Relaxed structures from a DFT study of In on W's site at the 1/2⟨111⟩ edge dislocation in W (Im-3m)

They can include metastable forms and reference structures, such as a clean host or a free molecule. Learned potentials proposed many of the starting structures, and made any amorphous part.

The defect in the dipole's cell (InW608), relaxed in PBEsol with the first 429 atoms held:
609
Lattice="39.8148 0 0 0.4843 31.2347 -2.5757 0 0 7.7272" pbc="T T T"
W 19.298 15.622 -1.289
W 0.711 15.689 -1.291
W 3.355 15.82 -1.294
W 16.659 15.759 -1.286
W 6.01 15.929 -1.294
W 14.012 15.882 -1.284
W 8.679 15.984 -1.291
W 11.351 15.967 -1.287
W 0.592 20.234 -1.29
W 3.272 20.339 -1.292
W 16.762 20.297 -1.286
W 5.967 20.417 -1.292
W 11.377 20.444 -1.288
W 14.076 20.389 -1.286
W 8.672 20.455 -1.29
W 0.388 24.712 -1.285
W 3.152 24.807 -1.289
W 16.925 24.777 -1.291
W 5.909 24.88 -1.291
W 8.663 24.918 -1.29
W 11.415 24.911 -1.289
W 14.168 24.861 -1.289
W 37.164 28.962 -1.287
W 40.011 29.091 -1.287
W 3.028 29.21 -1.289
W 17.08 29.177 -1.29
W 5.849 29.31 -1.29
W 14.257 29.289 -1.29
W 8.653 29.368 -1.291
W 11.45 29.361 -1.29
W 5.374 9.097 -0.057
W 7.901 9.272 -0.063
W 0.574 0.068 -0.001
W 17.627 0.074 -0.002
W 3.426 0.197 -0.001
W 14.772 0.211 -0.003
W 6.273 0.311 -0.003
W 11.928 0.324 0
W 9.102 0.365 -0.002
W 26.237 4.12 -0.001
W 29.012 4.095 0
W 31.789 4.123 0.001
W 23.455 4.192 0
W 34.573 4.195 0
W 20.657 4.295 0.002
W 37.372 4.295 -0.003
W 0.37 4.408 -0.006
W 17.84 4.415 0.005
W 3.21 4.536 -0.01
W 14.991 4.553 0.006
W 6.105 4.687 -0.01
W 12.079 4.715 -0.001
W 9.093 4.819 0
W 23.569 8.638 -0.002
W 26.292 8.576 -0.002
W 29.019 8.553 -0.001
W 31.748 8.574 0.001
W 34.474 8.634 0.002
W 20.855 8.729 0.001
W 37.193 8.722 -0.002
W 18.154 8.838 0.008
W 39.901 8.827 -0.008
W 2.76 8.949 -0.023
W 15.489 8.968 0.026
W 10.375 9.293 0.041
W 37.052 13.234 0.002
W 21.007 13.252 -0.003
W 18.364 13.384 -0.001
W 39.701 13.363 0
W 2.523 13.502 -0.004
W 15.731 13.528 0.002
W 5.157 13.643 -0.005
W 7.801 13.742 -0.004
W 13.098 13.666 0.002
W 10.452 13.753 0
W 39.592 17.923 -0.003
W 2.43 18.047 -0.005
W 5.097 18.148 -0.005
W 15.82 18.071 0.002
W 7.779 18.21 -0.003
W 10.468 18.217 0
W 13.151 18.166 0.002
W 39.41 22.452 0.003
W 2.308 22.552 -0.002
W 5.031 22.632 -0.004
W 15.933 22.578 -0.001
W 7.758 22.681 -0.003
W 10.486 22.687 -0.001
W 13.212 22.651 0
W 39.164 26.873 0.003
W 2.158 26.983 0
W 16.072 27.02 -0.002
W 4.952 27.076 -0.002
W 7.733 27.134 -0.003
W 10.508 27.145 -0.002
W 13.285 27.104 -0.001
W 21.919 31.124 0
W 36.119 31.087 -0.002
W 38.972 31.217 -0.001
W 12.895 9.13 0.063
W 7.845 6.914 1.249
W 25.276 1.925 1.288
W 28.078 1.872 1.288
W 30.875 1.887 1.288
W 22.458 2.027 1.288
W 33.685 1.962 1.288
W 36.509 2.071 1.286
W 19.623 2.152 1.289
W 39.346 2.193 1.285
W 2.385 2.325 1.284
W 16.77 2.29 1.288
W 13.895 2.44 1.286
W 5.261 2.468 1.286
W 8.141 2.579 1.282
W 11.014 2.568 1.288
W 28.098 6.325 1.287
W 30.85 6.332 1.288
W 22.591 6.436 1.289
W 25.346 6.362 1.287
W 33.605 6.383 1.288
W 19.829 6.534 1.292
W 36.365 6.465 1.286
W 17.058 6.646 1.3
W 39.13 6.564 1.281
W 2.091 6.674 1.271
W 4.908 6.789 1.259
W 14.248 6.765 1.31
W 11.331 6.902 1.325
W 25.418 10.831 1.284
W 28.12 10.79 1.286
W 30.826 10.796 1.288
W 33.528 10.847 1.29
W 22.728 10.913 1.284
W 36.219 10.936 1.29
W 20.054 11.022 1.287
W 38.894 11.047 1.287
W 17.401 11.149 1.293
W 1.731 11.175 1.279
W 4.355 11.326 1.27
W 14.775 11.3 1.302
W 6.958 11.479 1.267
W 9.565 11.543 1.288
W 12.173 11.461 1.306
W 38.766 15.598 1.287
W 1.592 15.734 1.284
W 17.539 15.714 1.289
W 14.896 15.844 1.292
W 4.239 15.86 1.281
W 12.24 15.945 1.29
W 6.899 15.955 1.283
W 9.57 15.986 1.287
W 1.483 20.271 1.284
W 4.169 20.369 1.283
W 6.868 20.435 1.285
W 12.278 20.431 1.289
W 14.973 20.361 1.29
W 9.574 20.457 1.287
W 1.309 24.746 1.289
W 4.072 24.835 1.286
W 15.086 24.836 1.286
W 6.828 24.898 1.285
W 9.58 24.921 1.286
W 12.332 24.899 1.287
W 38.115 29.006 1.289
W 1.141 29.131 1.288
W 18.025 29.135 1.285
W 3.97 29.246 1.286
W 6.786 29.336 1.285
W 12.383 29.343 1.285
W 15.196 29.255 1.286
W 9.586 29.374 1.285
W 3.644 8.994 2.544
W 6.228 9.16 2.504
W 8.746 9.3 2.54
W 18.579 0.028 2.575
W 1.525 0.112 2.575
W 4.377 0.238 2.574
W 15.724 0.166 2.573
W 7.218 0.338 2.571
W 12.874 0.291 2.574
W 10.042 0.362 2.574
W 27.163 4.106 2.575
W 29.937 4.099 2.576
W 32.716 4.143 2.576
W 24.384 4.164 2.575
W 35.505 4.226 2.575
W 21.591 4.258 2.577
W 38.308 4.331 2.572
W 1.313 4.449 2.568
W 18.781 4.373 2.579
W 15.946 4.505 2.583
W 4.167 4.583 2.566
W 7.089 4.737 2.574
W 13.058 4.661 2.581
W 10.076 4.81 2.566
W 24.476 8.614 2.573
W 27.2 8.563 2.574
W 29.928 8.555 2.576
W 32.656 8.59 2.577
W 21.758 8.696 2.575
W 35.381 8.661 2.577
W 19.052 8.8 2.581
W 38.098 8.755 2.572
W 0.982 8.865 2.564
W 16.375 8.921 2.593
W 13.754 9.07 2.625
W 11.222 9.255 2.642
W 35.28 13.158 2.579
W 19.244 13.339 2.574
W 37.936 13.276 2.577
W 0.766 13.408 2.574
W 16.608 13.479 2.577
W 3.401 13.55 2.571
W 13.976 13.623 2.578
W 6.037 13.683 2.571
W 11.336 13.732 2.577
W 8.685 13.758 2.573
W 0.66 17.966 2.572
W 16.705 18.033 2.577
W 3.317 18.084 2.57
W 14.043 18.138 2.578
W 5.99 18.174 2.571
W 8.675 18.219 2.573
W 11.364 18.205 2.576
W 0.498 22.487 2.577
W 16.838 22.548 2.574
W 3.215 22.581 2.572
W 14.12 22.63 2.576
W 5.939 22.653 2.572
W 8.667 22.688 2.573
W 11.395 22.68 2.575
W 40.102 26.911 2.577
W 3.09 27.016 2.574
W 17.005 26.986 2.572
W 5.88 27.1 2.573
W 8.658 27.144 2.573
W 11.433 27.137 2.574
W 14.212 27.08 2.574
W 37.07 31.13 2.574
W 20.015 31.216 2.575
W 3.022 6.712 3.841
W 5.87 6.835 3.829
W 5.223 11.382 3.842
W 7.826 11.514 3.846
W 26.212 1.9 3.864
W 29.01 1.869 3.864
W 31.81 1.906 3.864
W 23.399 1.989 3.863
W 34.625 1.996 3.863
W 20.57 2.109 3.864
W 37.454 2.111 3.861
W 0.48 2.236 3.86
W 17.724 2.243 3.864
W 3.342 2.372 3.86
W 14.856 2.39 3.862
W 6.223 2.512 3.862
W 11.973 2.532 3.86
W 9.099 2.584 3.859
W 26.263 6.345 3.862
W 29.015 6.322 3.863
W 31.768 6.345 3.864
W 23.51 6.408 3.863
W 34.524 6.407 3.863
W 20.75 6.499 3.866
W 37.286 6.497 3.86
W 0.238 6.599 3.854
W 17.984 6.607 3.872
W 15.193 6.724 3.884
W 8.96 6.919 3.85
W 12.319 6.864 3.899
W 26.318 10.813 3.861
W 29.022 10.786 3.862
W 31.728 10.808 3.864
W 23.624 10.882 3.859
W 34.427 10.874 3.866
W 20.943 10.983 3.861
W 37.113 10.971 3.865
W 18.283 11.105 3.866
W 39.78 11.088 3.86
W 2.609 11.222 3.852
W 15.648 11.246 3.874
W 13.041 11.413 3.883
W 10.437 11.53 3.874
W 37.005 15.508 3.865
W 39.646 15.643 3.862
W 18.419 15.668 3.863
W 2.473 15.778 3.858
W 15.778 15.802 3.867
W 5.124 15.897 3.857
W 13.127 15.916 3.867
W 7.788 15.974 3.86
W 10.46 15.981 3.864
W 39.518 20.195 3.863
W 2.377 20.306 3.859
W 15.868 20.331 3.865
W 5.068 20.395 3.859
W 7.77 20.447 3.861
W 13.178 20.412 3.865
W 10.476 20.453 3.863
W 39.28 24.678 3.868
W 2.231 24.778 3.863
W 16.005 24.808 3.861
W 4.99 24.859 3.861
W 7.746 24.911 3.861
W 10.498 24.919 3.862
W 13.25 24.882 3.862
W 39.063 29.049 3.864
W 18.971 29.092 3.86
W 2.086 29.171 3.863
W 16.137 29.217 3.861
W 4.91 29.28 3.861
W 13.319 29.319 3.861
W 7.72 29.356 3.861
W 10.518 29.371 3.861
W 16.676 0.12 5.149
W 5.325 0.277 5.149
W 13.822 0.253 5.149
W 8.161 0.356 5.148
W 36.438 4.259 5.149
W 39.246 4.369 5.146
W 2.259 4.491 5.142
W 5.133 4.634 5.141
W 11.078 4.768 5.137
W 25.384 8.593 5.149
W 39.001 8.79 5.146
W 1.873 8.905 5.135
W 4.513 9.043 5.108
W 7.064 9.223 5.073
W 20.125 13.295 5.148
W 1.645 13.455 5.149
W 4.278 13.598 5.146
W 6.918 13.717 5.147
W 38.711 17.879 5.149
W 1.544 18.008 5.147
W 4.206 18.118 5.146
W 6.884 18.195 5.147
W 4.122 22.608 5.147
W 6.848 22.669 5.148
W 17.939 26.949 5.147
W 6.806 27.119 5.148
W 9.583 27.148 5.149
W 15.141 27.052 5.149
W 39.438 0.025 5.15
W 2.475 0.155 5.151
W 10.984 0.347 5.151
W 25.311 4.14 5.151
W 28.088 4.098 5.151
W 30.863 4.108 5.152
W 22.524 4.224 5.152
W 33.644 4.167 5.151
W 19.72 4.334 5.154
W 16.896 4.459 5.158
W 14.028 4.606 5.156
W 8.095 4.783 5.159
W 28.11 8.556 5.15
W 30.838 8.562 5.152
W 33.565 8.611 5.153
W 22.663 8.666 5.15
W 36.287 8.69 5.151
W 19.952 8.763 5.154
W 17.263 8.878 5.163
W 14.616 9.017 5.187
W 12.057 9.2 5.225
W 9.556 9.3 5.156
W 36.167 13.195 5.154
W 38.819 13.319 5.152
W 17.486 13.431 5.151
W 14.854 13.577 5.154
W 12.218 13.703 5.154
W 9.568 13.762 5.15
W 17.589 17.992 5.153
W 14.932 18.106 5.154
W 9.572 18.221 5.15
W 12.259 18.189 5.153
W 1.403 22.52 5.151
W 15.027 22.606 5.151
W 9.577 22.69 5.15
W 12.304 22.668 5.151
W 38.225 26.834 5.155
W 1.223 26.947 5.152
W 4.022 27.047 5.15
W 12.358 27.123 5.15
W 35.168 31.045 5.15
W 20.968 31.17 5.151
W 38.021 31.173 5.15
W 27.145 1.883 6.44
W 29.943 1.875 6.44
W 32.746 1.932 6.439
W 24.338 1.955 6.439
W 35.567 2.032 6.438
W 21.515 2.067 6.44
W 18.675 2.197 6.44
W 38.399 2.151 6.436
W 1.431 2.28 6.436
W 15.814 2.339 6.439
W 4.301 2.42 6.437
W 12.933 2.49 6.436
W 7.182 2.55 6.436
W 10.057 2.582 6.439
W 27.181 6.332 6.438
W 29.933 6.325 6.439
W 24.428 6.383 6.439
W 32.686 6.362 6.44
W 35.444 6.435 6.438
W 21.671 6.467 6.441
W 38.208 6.53 6.435
W 1.163 6.636 6.426
W 18.907 6.569 6.446
W 3.961 6.749 6.413
W 6.849 6.882 6.393
W 27.219 10.799 6.437
W 29.924 10.788 6.439
W 32.629 10.825 6.441
W 21.835 10.947 6.436
W 24.52 10.855 6.435
W 35.324 10.903 6.442
W 38.005 11.008 6.439
W 0.849 11.131 6.433
W 19.167 11.063 6.44
W 16.523 11.196 6.447
W 3.483 11.273 6.424
W 6.089 11.435 6.417
W 8.694 11.537 6.429
W 37.886 15.553 6.44
W 16.128 6.685 6.456
W 13.293 6.811 6.466
W 10.273 6.922 6.451
W 13.906 11.357 6.457
W 11.304 11.501 6.455
W 27.276 19.716 -1.295
W 29.886 19.718 -1.277
W 32.507 19.807 -1.259
W 24.672 19.871 -1.314
W 22.063 20.042 -1.301
W 35.113 19.971 -1.272
W 37.749 20.11 -1.282
W 19.422 20.18 -1.292
W 25.315 24.421 -1.325
W 34.638 24.494 -1.261
W 22.468 24.559 -1.311
W 37.434 24.606 -1.275
W 19.687 24.677 -1.298
W 28.543 28.663 -1.287
W 31.42 28.701 -1.286
W 25.666 28.752 -1.288
W 34.3 28.826 -1.285
W 22.784 28.902 -1.291
W 19.922 29.046 -1.291
W 28.482 24.368 -1.219
W 31.741 24.369 -1.236
W 26.521 22.025 -0.109
W 29.024 13.022 -0.001
W 31.713 13.048 0.002
W 23.663 13.134 -0.006
W 26.338 13.054 -0.004
W 34.389 13.125 0.003
W 26.375 17.532 -0.007
W 29.03 17.481 0.001
W 31.673 17.532 0.006
W 34.317 17.645 0.006
W 23.738 17.661 -0.009
W 21.107 17.809 -0.004
W 36.95 17.787 0.002
W 18.47 17.947 0.001
W 29.025 21.973 0.018
W 23.963 22.219 -0.045
W 34.081 22.2 0.044
W 36.723 22.336 0.019
W 21.325 22.365 -0.022
W 18.64 22.481 -0.004
W 27.528 26.479 0.013
W 30.52 26.476 0.004
W 24.576 26.633 -0.012
W 33.47 26.614 0.01
W 21.704 26.784 -0.011
W 36.34 26.752 0.009
W 18.876 26.911 -0.005
W 27.61 30.898 0
W 30.436 30.889 0.002
W 24.773 30.989 -0.001
W 33.272 30.969 0.001
W 31.526 22.021 0.104
W 26.289 24.38 1.242
W 25.467 15.321 1.282
W 28.135 15.262 1.285
W 30.81 15.267 1.29
W 33.472 15.347 1.293
W 22.816 15.438 1.282
W 36.123 15.465 1.291
W 20.176 15.573 1.285
W 28.156 19.706 1.275
W 30.767 19.737 1.31
W 25.542 19.82 1.26
W 33.37 19.862 1.312
W 22.939 19.991 1.27
W 35.986 20.021 1.3
W 20.308 20.137 1.28
W 38.631 20.153 1.29
W 17.651 20.259 1.288
W 29.693 24.335 1.336
W 32.734 24.415 1.323
W 23.411 24.519 1.259
W 35.576 24.531 1.311
W 20.612 24.638 1.274
W 38.358 24.642 1.296
W 17.846 24.746 1.283
W 26.626 28.713 1.29
W 29.5 28.663 1.293
W 32.379 28.739 1.289
W 23.744 28.85 1.286
W 35.257 28.872 1.29
W 20.873 29 1.285
W 27.339 21.98 2.458
W 24.821 22.161 2.5
W 22.21 22.319 2.549
W 27.234 13.037 2.573
W 29.922 13.024 2.576
W 24.554 13.103 2.57
W 32.608 13.068 2.579
W 21.891 13.21 2.571
W 27.256 17.505 2.567
W 29.912 17.483 2.577
W 24.621 17.619 2.568
W 32.557 17.565 2.582
W 35.195 17.692 2.581
W 21.984 17.758 2.569
W 37.83 17.833 2.576
W 19.351 17.903 2.575
W 32.36 22.092 2.648
W 34.951 22.249 2.611
W 19.539 22.445 2.565
W 37.615 22.376 2.585
W 28.535 26.435 2.589
W 31.529 26.524 2.582
W 25.553 26.573 2.566
W 22.655 26.737 2.564
W 34.435 26.664 2.586
W 37.284 26.794 2.583
W 19.816 26.871 2.569
W 28.555 30.883 2.577
W 31.38 30.909 2.579
W 25.722 30.951 2.574
W 34.221 31.006 2.576
W 22.872 31.076 2.575
W 29.836 21.946 2.654
W 26.427 19.786 3.846
W 23.804 19.926 3.838
W 27.287 24.34 3.812
W 24.352 24.477 3.829
W 21.54 24.598 3.846
W 26.356 15.294 3.857
W 29.026 15.257 3.863
W 31.697 15.291 3.867
W 23.698 15.396 3.857
W 34.357 15.383 3.868
W 21.056 15.527 3.859
W 29.036 19.675 3.856
W 31.64 19.768 3.891
W 34.241 19.918 3.883
W 21.187 20.092 3.853
W 36.867 20.066 3.871
W 18.537 20.22 3.861
W 30.8 24.344 3.9
W 33.697 24.457 3.895
W 36.51 24.569 3.879
W 18.766 24.712 3.855
W 27.584 28.678 3.863
W 30.461 28.67 3.869
W 24.703 28.8 3.863
W 33.342 28.781 3.867
W 36.213 28.918 3.866
W 21.828 28.951 3.861
W 28.129 13.026 5.15
W 25.445 13.077 5.147
W 22.777 13.171 5.146
W 28.142 17.48 5.149
W 25.493 17.566 5.14
W 22.861 17.709 5.143
W 20.23 17.857 5.149
In 28.192 22.031 5.085
W 25.603 22.089 5.059
W 23.074 22.268 5.114
W 20.425 22.405 5.139
W 17.74 22.516 5.147
W 29.526 26.437 5.149
W 23.615 26.685 5.142
W 20.757 26.828 5.142
W 26.668 30.919 5.15
W 30.818 13.034 5.152
W 33.499 13.095 5.155
W 30.798 17.498 5.158
W 33.438 17.602 5.158
W 36.073 17.74 5.155
W 30.759 21.969 5.243
W 33.241 22.146 5.211
W 35.846 22.294 5.174
W 38.511 22.413 5.159
W 26.532 26.518 5.15
W 32.501 26.566 5.168
W 35.39 26.708 5.162
W 29.494 30.881 5.153
W 32.325 30.934 5.153
W 23.824 31.031 5.151
W 27.245 15.274 6.436
W 29.918 15.258 6.441
W 32.586 15.316 6.444
W 24.584 15.358 6.433
W 35.241 15.423 6.443
W 21.936 15.482 6.435
